Relaxed structures from a DFT study of interstitial O near the interface of amorphous HfO2 on amorphous In3GaZn2O8

They can include metastable forms and reference structures, such as a clean host or a free molecule. Learned potentials proposed many of the starting structures, and made any amorphous part.

A periodic cell (Ga20Hf80In60O321Zn40, charge +1, net moment 1 μB), relaxed in HSE06:
521
Lattice="11 11 0 -11 11 0 0 0 26.6804" pbc="T T T"
O -5.772 14.38 0.054
In 1.712 9.293 0.28
O 4.346 16.75 0.312
In 1.738 20.228 0.274
O 4.368 5.911 0.357
O -5.931 10.974 0.504
O 5.045 11.081 0.562
O -7.499 8.269 0.711
O 3.478 8.358 0.741
Ga 0.834 4.093 0.759
Ga 0.803 15.095 0.758
O -0.485 5.418 0.927
O -0.521 16.399 0.929
In -1.355 1.845 0.959
In -1.386 12.845 0.957
O 0.4 7.82 1.125
Zn -5.966 12.79 1.123
Zn 5.067 12.939 1.141
O 0.455 18.751 1.104
O -3.96 5.303 1.416
Zn -4.099 7.385 1.406
Zn 6.916 7.457 1.448
O -3.949 16.386 1.418
O -3.581 9.69 1.468
O 7.436 9.704 1.473
O -2.149 7.368 1.557
O -2.118 18.396 1.589
In -1.398 9.415 1.789
In -1.388 20.425 1.805
O 0.608 2.601 1.915
O 0.688 10.247 1.906
In -9.122 11.93 1.947
O 0.574 13.614 1.916
O 0.691 21.194 1.897
O 1.948 5.095 1.955
In -6.146 9.502 1.973
In 4.834 9.569 1.984
In 1.883 11.98 1.967
O 1.937 16.068 1.969
In 3.656 6.585 2.148
Zn -5.203 15.105 2.094
In 3.662 17.515 2.089
Zn -3.79 11.414 2.342
Zn 7.216 11.438 2.312
In -2.098 5.279 2.351
Ga 0.725 6.478 2.395
O -7.463 13.127 2.446
In -2.12 16.285 2.372
Ga 0.742 17.459 2.42
O -1.773 11.424 2.471
O 9.241 11.434 2.492
O 3.555 13.183 2.451
O -4.571 13.267 2.483
O 6.458 13.312 2.528
Zn 5.968 15.162 2.491
O -5.614 7.61 2.748
O -1.816 3.221 2.769
O 5.381 7.679 2.774
O -1.85 14.224 2.784
O -7.895 10.392 2.916
O 3.093 10.446 2.948
Zn 3.049 3.832 3.249
O 2.094 7.388 3.276
Zn 3.013 14.841 3.288
O 2.133 18.358 3.275
O 4.637 5.035 3.353
O 4.602 16.047 3.455
O -5.253 10.687 3.562
O 5.761 10.742 3.561
O -0.517 6.001 3.654
In 1.501 9.281 3.696
O -0.5 16.971 3.667
In 1.526 20.244 3.703
O -0.771 9.125 3.884
Zn -6.808 11.832 3.853
Zn 4.202 11.879 3.86
Zn -3.314 13.493 3.945
O -0.739 20.105 3.897
In 0.017 3.34 3.995
Zn 7.793 13.446 3.982
In -0.019 14.38 4.007
O -3.12 5.62 4.232
O 0.663 1.265 4.303
O 0.644 12.303 4.303
O -3.082 16.649 4.268
In 9.932 11.119 4.532
In -1.088 11.153 4.512
In 5.787 6.544 4.623
O 1.86 3.992 4.731
In -5.253 6.586 4.667
In -1.785 7.403 4.658
In -1.77 18.399 4.676
O 1.834 14.999 4.77
O -3.742 8.095 4.871
O 7.271 8.102 4.857
O -3.029 11.691 4.923
O 8.001 11.678 4.946
In -4.379 9.937 5.33
In 6.608 9.931 5.316
O -7.54 12.3 5.517
O 3.444 12.335 5.517
O -1.202 3.656 5.623
O 3.823 6.889 5.639
O 1.824 9.291 5.74
O -3.934 14.104 5.69
O 7.062 14.091 5.69
O -1.197 14.691 5.662
O 3.816 17.902 5.684
Ga -2.918 4.653 5.846
O -9.162 9.303 5.752
Ga -2.904 15.659 5.868
In 2.599 5.251 6.199
In 2.588 16.259 6.23
O -4.689 5.512 6.348
O -6.265 9.694 6.34
O 4.713 9.705 6.306
In -9.479 12.078 6.25
In 1.502 12.125 6.251
O -4.691 16.516 6.346
O -1.121 7.904 6.545
Ga 3.336 8.449 6.483
Ga -7.661 8.463 6.522
O -0.375 11.026 6.516
O 10.64 11.003 6.532
O -1.103 18.9 6.561
Ga -6.744 11.392 6.92
Ga 4.23 11.396 6.903
In -3.383 12.426 6.937
Zn -5.496 14.591 6.851
Zn 5.497 14.585 6.87
Zn 0.286 9.162 6.953
In 7.608 12.412 6.952
Zn 0.309 20.142 6.983
O 7.419 10.349 7.196
O -3.56 10.361 7.203
O -2.186 5.277 7.446
O -5.438 12.564 7.403
O 5.548 12.557 7.392
O 3.825 4.232 7.47
O 1.012 5.48 7.46
O 3.829 15.254 7.496
O -2.205 16.296 7.482
O 1.01 16.495 7.497
In -0.429 3.939 7.639
In -0.434 14.957 7.678
O 0.842 2.216 7.916
Ga -1.865 7.013 7.926
O -8.267 11.261 7.918
O 2.716 11.275 7.911
O 0.833 13.232 7.926
Ga -1.851 18.027 7.952
O -1.928 2.283 8.072
O -1.935 13.296 8.07
Zn -4.661 6.042 8.164
O 2.819 8.088 8.222
Zn -4.613 17.043 8.165
O 2.809 19.085 8.251
In 10.3 11.549 8.565
In -0.716 11.561 8.56
O -3.471 7.528 8.733
O 7.538 7.546 8.75
O 0.461 9.745 8.843
O -4.661 15.07 8.796
O 6.323 15.065 8.805
Zn 1.468 6.709 8.929
O 0.473 20.738 8.87
Zn 1.467 17.695 8.989
In -3.97 9.636 9.079
In 7.017 9.639 9.075
O -0.601 6.986 9.271
Zn -8.834 12.88 9.311
O -0.598 17.998 9.304
Zn -5.576 12.305 9.417
Zn 5.402 12.292 9.399
Zn 2.12 12.902 9.358
In 4.325 4.442 9.504
In -8.387 9.751 9.53
In 2.604 9.764 9.501
In 4.295 15.439 9.542
O -5.97 10.369 9.576
O 5.011 10.358 9.575
In -2.996 3.328 9.73
O -1.975 10.021 9.73
O 9.027 10.01 9.723
O -3.713 12.248 9.74
O 7.272 12.221 9.708
In -2.985 14.341 9.75
O -0.967 4.206 9.776
O -5.74 6.395 9.827
O 5.287 6.402 9.827
O -0.976 15.216 9.8
O -7.016 13.441 9.888
O 3.975 13.429 9.887
O 2.679 5.633 10.183
Ga -0.513 8.775 10.226
O 2.653 16.624 10.256
Ga -0.504 19.778 10.264
O -0.584 1.137 10.528
O -0.59 12.184 10.51
O 1.322 7.999 10.663
O -8.684 11.43 10.713
O 2.307 11.412 10.741
O 1.317 19.009 10.716
Ga -1.21 5.867 10.755
Ga -1.212 16.881 10.787
In -4.003 7.017 10.976
In 7.004 7.052 11
In 3.781 7.163 11.087
In 3.768 18.148 11.135
O 1.641 2.928 11.211
O -2.993 5.226 11.161
O -4.335 9.043 11.163
O 6.671 9.084 11.181
In 8.489 11.526 11.224
O 1.638 13.93 11.188
O -3.003 16.257 11.176
O -1.841 7.613 11.311
In -2.483 11.567 11.251
O -1.84 18.646 11.34
In -0.408 2.979 11.516
O -7.424 9.117 11.522
O 3.565 9.116 11.514
Ga -5.827 10.095 11.535
Ga 5.154 10.101 11.541
In -0.401 14.008 11.585
O -2.495 2.656 11.743
Zn -10.225 11.353 11.843
Zn 0.735 11.364 11.827
O -2.493 13.69 11.774
In -7.452 12.88 11.924
In 3.55 12.887 11.92
In 2.047 4.774 12.007
O -0.222 9.661 12.03
O -6.969 15.027 12.113
O 4.041 15.029 12.106
In 2.026 15.745 12.112
O -0.2 20.672 12.096
O -0.111 5.168 12.156
O -5.587 11.855 12.228
O 5.422 11.855 12.232
O -0.132 16.21 12.172
O -5.597 6.707 12.538
O 5.381 6.737 12.547
In 1.316 8.321 12.716
In 1.302 19.281 12.783
Zn -2.973 4.148 12.888
Zn -2.971 15.188 12.911
In -1.908 8.787 13.044
O -2.914 10.703 13.05
O 2.54 6.533 13.107
O 8.159 10.744 13.085
In -1.877 19.769 13.103
O -0.125 1.563 13.163
O -0.185 12.484 13.154
O 2.594 17.556 13.167
Ga 4.964 5.072 13.261
Ga 4.973 16.055 13.265
O -8.411 11.851 13.502
O -5.772 9.807 13.635
O 2.626 12.005 13.577
O 5.202 9.828 13.668
O -0.327 7.501 13.813
O -4.618 15.092 13.82
O 6.396 15.075 13.818
O -0.315 18.46 13.865
O 1.244 3.81 13.972
Zn -5.138 8 13.979
Zn 5.84 8.017 14.017
O 1.217 14.901 13.954
O -3.273 7.72 14.085
O 7.71 7.748 14.12
Hf -4.65 11.395 14.214
Hf 6.316 11.407 14.236
Hf -0.093 5.603 14.289
Zn -7.581 10.25 14.31
Zn 3.364 10.357 14.329
O -1.765 4.469 14.379
O -1.816 15.57 14.422
Hf -0.045 16.546 14.37
O 2.262 8.76 14.515
Zn 9.63 11.757 14.524
O 2.225 19.716 14.636
Zn -1.247 11.711 14.693
Hf 1.169 12.999 14.686
Hf 1.172 1.61 14.803
O 4.286 5.28 14.984
O 4.309 16.269 14.996
O -5.775 12.911 15.089
O 5.206 12.92 15.118
Hf 3.07 6.979 15.261
O -10.623 10.8 15.344
Hf 3.117 17.956 15.328
O 0.461 10.925 15.38
O -2.96 11.459 15.428
O 8.009 11.471 15.423
Zn -2.762 6.746 15.598
Zn -2.734 17.72 15.596
O -0.542 2.324 15.694
O 1.438 5.781 15.652
O -6.128 7.948 15.67
O 4.829 7.944 15.705
O -0.576 13.423 15.667
Hf -5.212 14.898 15.784
Hf 5.816 14.906 15.794
O 1.471 16.884 15.822
O -5.219 10.705 16.13
O -8.508 13.346 16.12
O -1.027 5.962 16.159
O -7.995 10.744 16.222
O 5.791 10.732 16.182
O 2.443 13.346 16.241
O -1.011 16.941 16.25
O 3.089 10.683 16.302
Hf -1.695 3.806 16.409
O -4.088 5.48 16.398
O -3.534 13.832 16.412
O 7.498 13.838 16.401
Hf -1.748 14.856 16.447
O -4.091 16.462 16.4
Hf 1.333 9.739 16.701
Hf 1.341 20.649 16.717
Hf -6.668 12.156 16.819
Hf 4.307 12.199 16.849
O 2.22 7.786 17.013
O -3.36 7.939 17.098
O 7.607 7.947 17.083
Hf -5.197 8.913 17.199
Hf 5.771 8.926 17.218
O 2.438 18.841 17.236
Hf 7.789 11.948 17.343
Hf -3.209 11.965 17.349
O -6.415 14.363 17.323
O 4.632 14.401 17.344
O -0.302 8.292 17.389
O -0.245 19.274 17.402
Hf 0.562 6.433 17.49
O 0.207 4.155 17.564
O 0.137 15.123 17.602
Hf 0.613 17.392 17.643
O -1.534 10.72 17.709
O 9.449 10.709 17.698
Hf 2.07 3.297 17.789
Hf 2.023 14.326 17.909
O -1.742 2.127 18.231
O -2.28 4.711 18.16
O 2.506 5.389 18.19
O -1.743 13.12 18.242
O -2.361 15.681 18.225
O -5.079 12.281 18.295
O 5.934 12.283 18.315
Hf -3.869 6.017 18.36
O -5.691 7.397 18.448
Hf -1.988 8.849 18.396
Hf -3.925 17.014 18.363
Hf -1.992 19.826 18.374
O 5.311 7.408 18.502
O -6.517 9.913 18.488
O 7.202 10.045 18.53
O -3.802 10.051 18.51
O -9.745 10.659 18.462
O 1.284 10.67 18.501
O 4.496 9.904 18.587
O -7.672 12.789 18.599
O 3.364 12.892 18.683
O 2.175 16.198 18.707
O 0.889 2.166 19.077
O 0.91 13.157 19.134
Hf -0.516 0.604 19.228
Hf -0.501 11.593 19.247
O -5.023 15.76 19.296
O 6.019 15.798 19.31
Hf -0.876 3.719 19.418
O 2.671 4.529 19.365
Hf -7.362 8.178 19.415
Hf -5.846 13.993 19.446
Hf 5.237 14.009 19.443
O -0.14 5.897 19.452
O -2.589 7.184 19.51
Hf -0.949 14.709 19.451
O -0.315 16.895 19.515
O -2.665 18.197 19.509
Hf 3.783 8.199 19.637
O 1.526 18.75 19.761
O 1.682 7.774 19.853
O -0.954 9.502 20.029
Hf -5.114 10.746 20.017
Hf 5.926 10.772 20.047
O -0.995 20.501 20.019
Hf -8.526 11.712 20.095
Hf 2.506 11.716 20.12
O -4.205 13.385 20.45
O 6.83 13.425 20.493
Hf 1.541 16.812 20.638
O -1.164 1.997 20.689
O -2.278 4.543 20.664
Hf 1.606 5.828 20.715
O -8.29 9.757 20.744
O -6.519 12.074 20.712
O 4.522 12.076 20.742
O -1.165 12.966 20.702
O 3.642 17.582 20.657
O 3.72 6.546 20.79
O -2.297 15.515 20.761
O -5.943 9.06 20.879
O 2.764 9.803 20.86
O 5.114 9.08 21.005
O -10.376 11.227 21.001
O 0.645 11.223 21.02
O 0.487 15.021 21.041
O 0.428 4.063 21.105
O 4.31 14.718 21.138
Hf -1.637 6.349 21.153
Hf 0.75 9.115 21.226
Hf -1.695 17.365 21.159
Hf 0.711 20.102 21.192
O -6.535 14.696 21.296
O -3.684 10.623 21.361
O 7.355 10.688 21.384
O -8.706 12.993 21.713
O 2.308 12.968 21.735
O 0.156 7.015 21.891
Hf -3.596 14.469 21.932
O 0.12 18.008 21.878
Hf -3.471 3.498 21.956
Hf 0.303 2.196 22.096
O -2.903 7.609 22.089
Hf 0.319 13.182 22.085
O -2.956 18.655 22.089
Hf 4.42 16.519 22.223
O -4.559 5.214 22.369
Hf 4.436 5.498 22.392
O -4.546 16.256 22.415
O 2.272 16.659 22.531
O 2.261 5.636 22.604
Hf -7.09 9.143 22.593
Hf -2.76 9.53 22.643
Hf 3.907 9.225 22.707
Hf 8.25 9.56 22.657
Hf -6.858 13.152 22.698
Hf 4.168 13.2 22.664
O -0.742 9.411 22.807
O 1.977 19.571 22.816
O -0.744 20.426 22.81
O 1.986 8.596 22.879
O -2.105 5.368 23.049
O -6.792 11.035 23.112
O -2.081 16.472 23.099
O -6.165 7.382 23.25
O 4.223 11.122 23.175
O 6.224 13.39 23.235
O -2.134 13.676 23.219
O -2.071 2.64 23.259
O 4.812 7.45 23.344
O -4.813 13.35 23.256
O 4.06 15.084 23.624
O 0.614 0.709 23.729
O 0.608 11.707 23.732
O 0.444 3.276 23.843
Hf -3.711 6.596 23.787
O 0.41 14.275 23.82
O -6.955 15.036 23.759
Hf -3.699 17.64 23.807
Hf 1.357 17.88 23.826
Hf 1.363 6.901 23.871
O -3.695 8.664 24.238
O -2.36 10.937 24.203
O 8.649 10.945 24.249
O 7.339 8.687 24.268
Hf -1.29 15.242 24.53
Hf -1.269 4.245 24.558
Hf -3.433 12.703 24.635
O -7.78 12.795 24.595
O 3.22 12.915 24.596
Hf -0.48 10.272 24.693
Hf 7.557 12.729 24.658
Hf -0.458 21.275 24.702
O -7.238 9.179 24.829
O -0.045 5.934 24.931
O 3.753 9.295 24.897
O -4.86 11.221 24.931
O -0.055 16.93 24.929
O -5.212 5.816 24.99
O 5.753 5.843 24.992
O 6.159 11.228 24.958
O 2.827 17.309 25.03
O 2.833 6.351 25.082
O 0.612 19.526 25.241
Hf 1.187 1.93 25.268
O 0.598 8.535 25.261
Hf -6.871 11.086 25.262
Hf 4.148 11.216 25.319
Hf 1.157 12.928 25.279
O -2.987 14.522 25.445
O -2.955 3.531 25.464
O -2.551 6.255 25.452
O -2.585 17.258 25.511
Hf -6.487 7.377 25.586
Hf 4.516 7.476 25.619
Hf 3.83 15.319 25.592
Hf 3.86 4.436 25.709
Hf -3.709 9.916 26.077
Hf 7.339 9.937 26.077
O -0.125 0.604 26.204
O -0.401 3.154 26.219
O -1.706 9.175 26.208
O -0.153 11.588 26.198
O -0.433 14.14 26.202
O -1.668 20.179 26.229
O 2.176 3.544 26.289
Zn -4.261 4.672 26.302
O 2.131 14.547 26.285
Zn -4.122 15.829 26.269
Hf -0.972 7.14 26.372
O 5.266 14.173 26.372
Hf -0.95 18.129 26.384
O -4.93 8.298 26.535
O 6.083 8.35 26.546
O -8.599 11.27 26.527
O 2.375 11.359 26.526
O -3.031 11.978 26.585
O 7.981 11.994 26.621
